Relaxed point defects in InGa2P3 (Cc)

Each is one defect in a periodic cell, named by the atoms that it adds and removes. Nearby atoms may have rearranged, and its site needn't be the most stable one. Unless it was free, the lattice is the bulk crystal's, which may come from another functional.

One interstitial In atom (Ga16In9P24, charge +3), loosely relaxed in r2SCAN:
49
Lattice="-5.6988 5.9496 6.4471 -5.6988 -5.9496 6.4471 8.0109 5.9496 6.4755" pbc="T T T"
In -1.157 -1.033 3.244
P -2.314 1.114 3.906
P 1.08 2.853 4.027
In -2.436 1.026 6.395
Ga 1.065 3.052 6.359
Ga 4.682 5.054 6.413
Ga -5.664 -0.993 6.465
Ga -5.674 2.917 6.464
Ga -2.263 4.962 6.467
In -5.664 -4.947 6.627
P -3.441 -1.128 7.178
P -0.044 4.89 7.186
P 0.041 0.977 7.286
P -3.465 3.121 7.303
P 3.381 3.201 7.307
In 2.433 0.974 8.011
Ga -6.838 -2.926 9.669
In -3.437 -1.002 9.689
Ga -6.836 0.993 9.705
Ga -0.098 0.994 9.749
Ga -3.434 3.013 9.676
In 0.019 4.922 9.692
Ga -3.418 6.94 9.681
Ga 3.47 6.93 9.691
Ga 3.487 3.147 9.813
P -1.174 7.069 10.321
P -4.6 1.119 10.388
P -1.044 -1.003 10.526
P 2.23 1.121 10.484
P -8.021 2.846 10.539
P -1.218 2.885 10.536
P -4.456 4.976 10.482
P -7.828 -0.975 10.554
P 2.381 5.031 10.582
P 2.207 8.726 10.566
Ga -4.603 4.837 12.803
In -0.877 6.991 12.76
In -4.541 1.031 12.889
Ga -1.035 2.823 12.887
Ga -7.973 2.928 12.907
P -2.283 4.772 13.621
P 1.152 10.764 13.64
P -8.973 0.974 13.763
P -2.165 0.962 13.772
P -5.761 3.069 13.752
P 1.127 3.107 13.759
P 1.35 6.915 13.828
Ga -5.676 3.03 16.114
In -2.184 4.756 16.3

One interstitial In atom (Ga16In9P24, charge +1), relaxed in r2SCAN:
49
Lattice="-5.6988 5.9496 6.4471 -5.6988 -5.9496 6.4471 8.0109 5.9496 6.4755" pbc="T T T"
In -1.145 -1.061 3.16
P -2.379 1.099 3.663
P 0.956 2.655 4.16
In -2.234 1.054 6.094
Ga -2.257 4.969 6.45
In -5.652 -4.91 6.513
Ga 1.171 2.928 6.533
Ga 4.585 4.974 6.496
P -3.46 -1.107 7.143
P 6.847 4.845 7.132
P -3.493 3.119 7.241
P -0.03 4.835 7.188
P 0.157 0.97 7.347
P 3.392 3.123 7.331
In -2.25 0.939 8.852
Ga -6.871 -2.902 9.617
Ga 3.355 6.933 9.622
Ga -6.865 0.988 9.658
Ga 3.494 3.079 9.696
In 0.02 4.959 9.71
Ga -3.365 6.909 9.684
In -3.589 -1.306 9.798
Ga 0.263 1 9.843
Ga -3.503 3.147 9.751
P -4.649 1.082 10.406
P -1.17 7.078 10.427
P -7.864 -0.982 10.525
P 2.457 1.12 10.473
P -8.021 2.865 10.517
P 2.406 4.985 10.54
P 2.226 8.795 10.512
P -1.03 -0.998 10.574
P -1.146 2.895 10.591
P -4.513 5.044 10.579
In -4.59 1.026 12.915
Ga -7.965 2.936 12.901
Ga 2.315 4.986 12.903
In -1.122 6.99 12.946
Ga 2.294 8.876 12.882
Ga -1.105 2.944 12.964
Ga -4.515 4.958 12.956
P -2.286 4.85 13.642
P -2.194 0.984 13.723
P 1.136 3.127 13.742
P -8.971 0.98 13.784
P -5.751 3.113 13.755
P 1.269 6.933 13.766
Ga -5.691 3.021 16.132
In -2.222 4.881 16.15

One interstitial In atom (Ga16In9P24, charge +2, atomic moments summing to 0.6 μB), relaxed in r2SCAN:
49
Lattice="-5.6988 5.9496 6.4471 -5.6988 -5.9496 6.4471 8.0109 5.9496 6.4755" pbc="T T T"
In -1.154 -1.068 3.159
P -2.375 1.1 3.676
P 0.958 2.64 4.164
In -2.247 1.055 6.094
Ga -2.243 4.978 6.449
In -5.675 -4.915 6.507
Ga 1.157 2.938 6.54
Ga 4.579 4.965 6.494
P 6.841 4.836 7.131
P -3.445 -1.097 7.174
P -0.022 4.851 7.178
P -3.481 3.117 7.268
P 3.383 3.109 7.324
P 0.124 0.971 7.358
In -2.273 0.937 8.864
Ga -6.874 -2.898 9.614
Ga -6.854 0.987 9.649
Ga 3.354 6.931 9.633
Ga 3.491 3.07 9.692
In 0.034 4.966 9.695
Ga -3.349 6.913 9.67
In -3.594 -1.324 9.819
Ga 0.261 1.002 9.838
Ga -3.511 3.191 9.76
P -4.612 1.094 10.391
P -1.158 7.078 10.425
P -7.857 -0.976 10.526
P 2.444 1.115 10.463
P -8.018 2.856 10.522
P 2.413 4.978 10.55
P 2.234 8.797 10.519
P -1.032 -0.988 10.556
P -1.159 2.892 10.565
P -4.522 5.074 10.586
In -4.549 1.027 12.918
Ga -7.954 2.929 12.903
Ga 2.316 4.994 12.913
In -1.123 6.985 12.942
Ga 2.293 8.864 12.892
Ga -1.116 2.943 12.956
Ga -4.534 4.949 12.963
P -2.297 4.852 13.631
P -2.169 0.981 13.731
P -5.746 3.096 13.749
P 1.129 3.128 13.734
P -8.988 0.979 13.771
P 1.267 6.931 13.767
Ga -5.678 3.013 16.12
In -2.219 4.882 16.142

P in place of one Ga atom (Ga15In8P25, charge +1, atomic moments summing to 0.5 μB), loosely relaxed in r2SCAN:
48
Lattice="-5.6988 5.9496 6.4471 -5.6988 -5.9496 6.4471 8.0109 5.9496 6.4755" pbc="T T T"
In -1.136 -1.031 3.223
Ga -1.118 3.021 3.304
P -2.316 1.105 3.927
P 1.098 2.831 4.102
In -5.687 -4.946 6.441
In -2.321 1.036 6.444
Ga -5.673 2.921 6.424
Ga 4.57 4.962 6.447
Ga 1.151 2.91 6.48
Ga -2.246 4.96 6.469
P -3.618 -1.109 7.157
P -0.005 4.845 7.17
P 6.807 4.816 7.17
P 0.075 0.959 7.31
P -3.473 3.113 7.312
P 3.396 3.078 7.286
Ga 3.484 6.978 9.642
In -3.452 -1.021 9.734
Ga -6.808 0.967 9.747
Ga 0.016 0.989 9.681
Ga -3.405 3.033 9.697
Ga 3.47 2.99 9.654
In 0.052 4.934 9.69
Ga -3.394 6.929 9.699
P -4.579 1.13 10.419
P 2.256 1.118 10.399
P 2.491 4.99 10.441
P -1.146 7.054 10.388
P -7.876 -0.981 10.549
P -1.035 -0.97 10.517
P -8.041 2.84 10.503
P -1.163 2.867 10.514
P -4.452 4.977 10.537
P 2.237 8.79 10.521
In -4.553 1.057 12.942
Ga -8.043 2.902 12.878
Ga -1.111 2.964 12.885
P 2.259 4.948 12.932
Ga -4.555 4.962 12.906
In -1.108 6.943 12.903
P -2.311 4.837 13.632
P -2.127 1.006 13.737
P -5.813 3.131 13.742
P -9.014 0.956 13.773
P 1.132 3.122 13.836
P 1.308 6.87 13.829
Ga -5.695 3.028 16.125
In -2.259 4.929 16.156

P in place of one In atom (Ga16In7P25, charge +2), loosely relaxed in r2SCAN:
48
Lattice="-5.6988 5.9496 6.4471 -5.6988 -5.9496 6.4471 8.0109 5.9496 6.4755" pbc="T T T"
In -1.102 -0.964 3.24
Ga -1.095 2.945 3.238
P -2.32 1.107 3.984
P 1.097 2.847 4.097
Ga -2.317 -2.971 6.381
Ga -5.638 -0.971 6.406
Ga -5.652 2.926 6.402
Ga -2.31 4.912 6.373
In -2.189 1.026 6.52
Ga 1.157 2.955 6.492
Ga 4.594 5.02 6.481
P 6.965 5.07 7.113
P -3.436 -1.087 7.177
P -0.082 4.861 7.162
P -3.465 3.086 7.294
P 0.215 0.965 7.403
P 3.404 3.113 7.36
Ga -6.823 0.983 9.644
In -3.422 -1.022 9.704
Ga -3.419 3.016 9.682
In -0.012 4.927 9.683
Ga -3.471 6.933 9.665
Ga 3.461 6.939 9.713
Ga -0.004 0.974 9.788
Ga 3.466 3.059 9.757
P -1.217 7.053 10.34
P -7.85 -1.003 10.449
P -4.598 1.111 10.378
P -8.006 2.87 10.453
P -1.196 2.856 10.54
P -4.436 4.965 10.545
P 2.383 4.993 10.532
P 2.211 8.778 10.519
P -1.035 -0.998 10.569
P 2.287 1.098 10.649
In -4.576 1.028 12.901
P 2.317 1.03 12.886
Ga -1.116 2.867 12.905
Ga -4.522 4.926 12.927
In -1.171 6.973 12.879
P -9.247 0.983 13.627
P 1.24 2.894 13.684
P -5.802 3.085 13.744
P -2.264 4.816 13.659
P 1.234 6.928 13.747
P -2.185 0.975 13.791
Ga -5.718 3.01 16.123
In -2.248 4.881 16.187

P in place of one In atom (Ga16In7P25, charge +1, atomic moments summing to 0.5 μB), loosely relaxed in r2SCAN:
48
Lattice="-5.6988 5.9496 6.4471 -5.6988 -5.9496 6.4471 8.0109 5.9496 6.4755" pbc="T T T"
In -1.115 -0.969 3.205
P -2.327 1.109 3.967
P 1.091 2.823 4.067
Ga -5.663 -0.996 6.422
Ga -5.669 2.947 6.417
Ga -2.244 4.93 6.396
In -2.24 1.023 6.502
Ga 1.162 2.921 6.47
Ga 4.566 4.978 6.482
P 6.876 5.01 7.099
P -3.442 -1.117 7.164
P -0.028 4.83 7.164
P -3.464 3.109 7.288
P 0.159 0.97 7.385
P 3.391 3.086 7.365
Ga -6.815 -2.991 9.644
Ga -3.42 6.931 9.618
In -3.433 -1.032 9.689
Ga -6.822 0.986 9.652
Ga -3.426 3.025 9.676
In -0.001 4.923 9.685
Ga 3.453 6.937 9.705
Ga -0.006 0.979 9.781
Ga 3.451 3.031 9.772
P -4.594 1.112 10.384
P -1.19 7.057 10.362
P -7.844 -1.001 10.463
P -8.006 2.871 10.465
P -1.207 2.862 10.54
P -4.44 4.985 10.53
P 2.39 4.985 10.541
P 2.225 8.787 10.527
P -1.047 -0.998 10.562
P 2.247 1.105 10.661
In -4.569 1.025 12.911
P 2.284 1.033 12.932
Ga -1.158 2.906 12.912
Ga -7.959 2.951 12.852
Ga -4.529 4.961 12.92
In -1.129 6.973 12.898
P -9.041 0.968 13.642
P 1.13 2.959 13.673
P -5.755 3.108 13.747
P -2.287 4.847 13.673
P -2.183 0.97 13.782
P 1.27 6.928 13.758
Ga -5.699 3.017 16.127
In -2.254 4.916 16.211

Ga in place of one P atom (Ga17In8P23, charge -2), loosely relaxed in r2SCAN:
48
Lattice="-5.6988 5.9496 6.4471 -5.6988 -5.9496 6.4471 8.0109 5.9496 6.4755" pbc="T T T"
In -1.125 -1.037 3.199
P -2.292 1.089 3.914
P 1.102 2.845 4.072
Ga -5.672 -0.978 6.448
Ga -2.237 4.911 6.432
In -5.68 -4.973 6.468
In -2.29 1.118 6.485
Ga 1.158 2.923 6.47
Ga 4.556 4.984 6.465
P -3.429 -1.09 7.128
P 6.774 4.816 7.145
P 0.013 4.854 7.172
P 0.137 0.965 7.329
P 3.382 3.095 7.301
Ga -3.522 3.158 7.312
Ga -6.809 0.987 9.623
Ga -6.829 -2.933 9.67
In -3.433 -1 9.652
Ga 0.028 0.999 9.695
Ga -3.4 3.033 9.67
Ga 3.447 3.017 9.69
In 0.004 4.898 9.691
Ga -3.415 6.911 9.667
Ga 3.47 6.947 9.699
P -4.597 1.119 10.423
P 2.276 1.096 10.41
P -1.172 7.048 10.392
P -1.037 -0.971 10.53
P -7.835 -0.949 10.493
P -8.038 2.835 10.493
P 2.409 4.976 10.539
P 2.202 8.789 10.492
P -1.176 2.837 10.583
P -4.458 4.975 10.588
In -4.553 1.037 12.928
Ga -8.022 2.926 12.896
Ga -1.066 2.921 12.938
Ga -4.547 4.973 12.939
In -1.141 6.944 12.922
Ga 2.32 8.869 12.885
P -2.299 4.809 13.635
P -8.98 0.956 13.734
P -5.786 3.108 13.731
P 1.241 6.917 13.729
P -2.163 0.994 13.772
P 1.158 3.088 13.763
Ga -5.705 3.017 16.102
In -2.23 4.903 16.167

Ga in place of one P atom (Ga17In8P23, charge -1, atomic moments summing to 0.6 μB), relaxed in r2SCAN:
48
Lattice="-5.6988 5.9496 6.4471 -5.6988 -5.9496 6.4471 8.0109 5.9496 6.4755" pbc="T T T"
In -1.137 -1.017 3.218
P -2.32 1.117 3.972
P 1.09 2.836 4.086
In -5.699 -4.956 6.465
Ga -5.697 -0.99 6.454
Ga 1.145 2.929 6.47
Ga -2.256 5.017 6.467
Ga 4.569 4.969 6.459
In -2.306 1.022 6.555
P -3.462 -1.133 7.156
P 6.789 4.821 7.162
P -0.003 4.864 7.165
P 0.137 0.957 7.315
P 3.372 3.099 7.3
Ga -3.528 3.178 7.264
Ga -6.813 1.001 9.627
Ga -6.837 -2.924 9.699
In -3.429 -1.03 9.678
Ga 0.052 0.971 9.689
Ga -3.309 2.983 9.703
Ga 3.444 3.018 9.686
In 0.021 4.92 9.684
Ga -3.409 6.928 9.666
Ga 3.459 6.94 9.705
P -4.582 1.113 10.395
P 2.286 1.095 10.411
P -1.172 7.053 10.383
P -1.03 -0.98 10.524
P -7.848 -0.941 10.515
P -8.04 2.848 10.488
P -4.43 4.952 10.519
P 2.412 4.972 10.548
P 2.194 8.793 10.469
P -1.122 2.833 10.579
Ga 2.295 8.854 12.847
In -4.536 1.038 12.917
Ga -8.002 2.936 12.874
Ga -4.535 4.953 12.901
In -1.146 6.957 12.912
Ga -1.077 2.919 12.951
P -2.298 4.817 13.622
P -9.003 1.015 13.742
P -5.778 3.105 13.709
P 1.234 6.913 13.733
P -2.15 0.978 13.771
P 1.133 3.087 13.788
Ga -5.71 3.015 16.083
In -2.232 4.908 16.156

In in place of one P atom (Ga16In9P23, charge -2), loosely relaxed in r2SCAN:
48
Lattice="-5.6988 5.9496 6.4471 -5.6988 -5.9496 6.4471 8.0109 5.9496 6.4755" pbc="T T T"
In -1.115 -1.055 3.18
P -2.281 1.075 3.879
P 1.11 2.844 4.078
Ga -2.344 -3.021 6.444
Ga -5.671 -0.974 6.443
In -2.213 1.028 6.435
Ga -2.158 4.998 6.377
In -5.672 -4.984 6.465
Ga 1.166 2.924 6.473
Ga 4.534 4.997 6.462
P -3.434 -1.093 7.128
P 6.745 4.823 7.127
P 0.047 4.866 7.184
P 3.383 3.099 7.302
In -3.541 3.169 7.319
P 0.169 0.963 7.351
Ga -6.806 1.007 9.6
Ga -6.813 -2.935 9.675
In -3.437 -0.994 9.651
Ga 0.026 0.998 9.712
Ga 3.444 3.017 9.686
In -0.003 4.897 9.699
Ga -3.414 6.904 9.666
Ga 3.469 6.939 9.698
Ga -3.385 3.029 9.806
P 2.279 1.096 10.413
P -1.179 7.045 10.393
P 2.178 8.786 10.446
P -1.045 -0.971 10.528
P -7.817 -0.932 10.457
P -4.61 1.107 10.451
P -8.045 2.838 10.488
P 2.407 4.974 10.538
P -1.151 2.836 10.629
P -4.467 4.987 10.619
Ga 2.194 8.857 12.813
In -4.549 1.053 12.949
In -1.173 6.934 12.922
Ga -1.035 2.922 12.973
Ga -4.546 4.97 12.962
P -2.3 4.795 13.645
P -8.974 0.96 13.732
P -5.81 3.112 13.721
P 1.207 6.903 13.71
P -2.162 1.006 13.776
P 1.186 3.083 13.773
Ga -5.729 3.017 16.082
In -2.228 4.905 16.174

In in place of one P atom (Ga16In9P23, charge -1, atomic moments summing to 0.6 μB), loosely relaxed in r2SCAN:
48
Lattice="-5.6988 5.9496 6.4471 -5.6988 -5.9496 6.4471 8.0109 5.9496 6.4755" pbc="T T T"
In -1.112 -1.042 3.195
P -2.299 1.088 3.916
P 1.099 2.845 4.096
Ga -5.697 -0.999 6.445
Ga -2.209 5.12 6.397
In -5.695 -4.955 6.461
In -2.273 0.921 6.465
Ga 1.143 2.927 6.476
Ga 4.567 4.963 6.455
P 6.801 4.807 7.136
P -3.472 -1.152 7.16
P 0 4.859 7.186
P 0.13 0.968 7.344
P 3.371 3.097 7.302
In -3.525 3.179 7.316
Ga -6.798 1.022 9.608
Ga -6.82 -2.926 9.707
In -3.431 -1.011 9.682
Ga 0.038 0.984 9.711
Ga 3.444 3.016 9.684
In 0.007 4.91 9.704
Ga -3.412 6.927 9.677
Ga 3.468 6.917 9.686
Ga -3.31 3.011 9.839
P -4.591 1.111 10.434
P 2.283 1.097 10.412
P -1.174 7.053 10.383
P 2.185 8.785 10.39
P -1.031 -0.979 10.526
P -7.83 -0.92 10.476
P -8.042 2.848 10.482
P 2.411 4.967 10.544
P -1.111 2.834 10.643
P -4.443 4.982 10.584
Ga 2.198 8.827 12.726
In -4.544 1.032 12.942
Ga -8.007 2.941 12.867
Ga -4.547 4.975 12.942
In -1.159 6.952 12.91
Ga -1.058 2.918 12.993
P -2.296 4.818 13.629
P -9.003 1.033 13.746
P -5.791 3.108 13.704
P 1.229 6.906 13.713
P -2.145 0.966 13.766
P 1.153 3.085 13.806
Ga -5.737 3.018 16.06
In -2.227 4.921 16.153

P in place of one Ga atom (Ga31In16P49, charge +2), relaxed in r2SCAN:
96
Lattice="4.5428 0 -12.9083 -13.7097 0 -0.0284 -6.8548 11.8991 -0.0142" pbc="T T T"
P -7.037 4.844 -12.264
P -0.093 4.84 -12.203
P -10.334 10.744 -12.232
P -3.488 10.808 -12.214
P -6.76 0.944 -12.071
P 0.102 1.003 -12.068
P -3.554 3.101 -12.086
P -10.306 3.19 -12.139
P -10.14 6.813 -12.138
P -3.369 6.915 -12.069
P -13.781 9.027 -12.101
P -6.93 9.071 -12.084
Ga -6.858 0.967 -9.698
Ga -0.01 1.008 -9.691
Ga -3.46 3.008 -9.698
Ga -10.265 3.058 -9.671
In -6.903 4.929 -9.668
In -0.028 4.921 -9.678
Ga -10.273 6.887 -9.673
Ga -3.455 6.942 -9.694
Ga -13.728 8.952 -9.718
Ga -6.87 8.988 -9.699
In -10.283 10.854 -9.71
In -3.432 10.885 -9.692
P -4.621 1.086 -8.996
P 2.241 1.136 -9.001
P -8.046 7.07 -8.99
P -1.211 7.05 -8.981
P -8.055 2.835 -8.854
P -4.488 4.971 -8.855
P -11.493 8.769 -8.887
P -4.646 8.812 -8.856
P -14.749 10.911 -8.865
P -7.892 10.939 -8.853
P -1.23 2.852 -8.841
P -11.346 4.966 -8.832
In -11.43 1.044 -6.484
In -4.582 1.018 -6.471
Ga -8.012 2.922 -6.462
Ga -1.166 2.922 -6.452
Ga -4.588 4.961 -6.459
In -14.865 6.979 -6.485
In -8.01 6.978 -6.458
Ga -11.431 8.854 -6.476
Ga -4.59 8.88 -6.47
Ga -14.856 10.906 -6.489
Ga -8.002 10.915 -6.477
Ga -11.431 4.959 -6.447
P -9.188 4.838 -5.768
P -12.612 10.776 -5.793
P -5.759 10.803 -5.778
P -2.331 4.842 -5.74
P -16.07 9.05 -5.654
P -9.041 0.968 -5.626
P -2.192 0.969 -5.611
P -12.653 3.112 -5.607
P -5.787 3.094 -5.628
P -12.481 6.905 -5.596
P -5.618 6.924 -5.614
P -9.209 9.052 -5.632
Ga -9.137 0.965 -3.257
In -9.137 4.92 -3.254
Ga -16.01 8.981 -3.278
Ga -9.141 8.983 -3.253
In -12.559 10.889 -3.276
In -5.708 10.854 -3.258
Ga -2.296 0.972 -3.245
Ga -12.555 2.962 -3.226
Ga -5.745 3.014 -3.25
In -2.345 4.922 -3.214
Ga -5.734 6.935 -3.244
Ga -12.546 6.982 -3.22
P -6.906 1.1 -2.534
P -0.056 1.08 -2.531
P -10.313 7.055 -2.549
P -3.484 7.072 -2.541
P -10.335 2.841 -2.419
P -3.51 2.831 -2.414
P -6.757 4.971 -2.391
P -13.778 8.818 -2.433
P -6.923 8.798 -2.399
P -17.036 10.92 -2.41
P -10.181 10.923 -2.395
P -13.621 4.961 -2.288
In -13.664 1.001 -0.059
Ga -10.312 2.876 -0.061
Ga -3.464 2.967 -0.06
In -17.165 6.943 -0.066
Ga -13.656 8.875 -0.079
In -6.858 1.014 -0.02
P -13.699 4.951 -0.036
Ga -6.883 4.955 -0.026
In -10.291 7.019 -0.047
Ga -6.86 8.876 -0.021
Ga -17.117 10.883 -0.045
Ga -10.269 10.936 -0.03
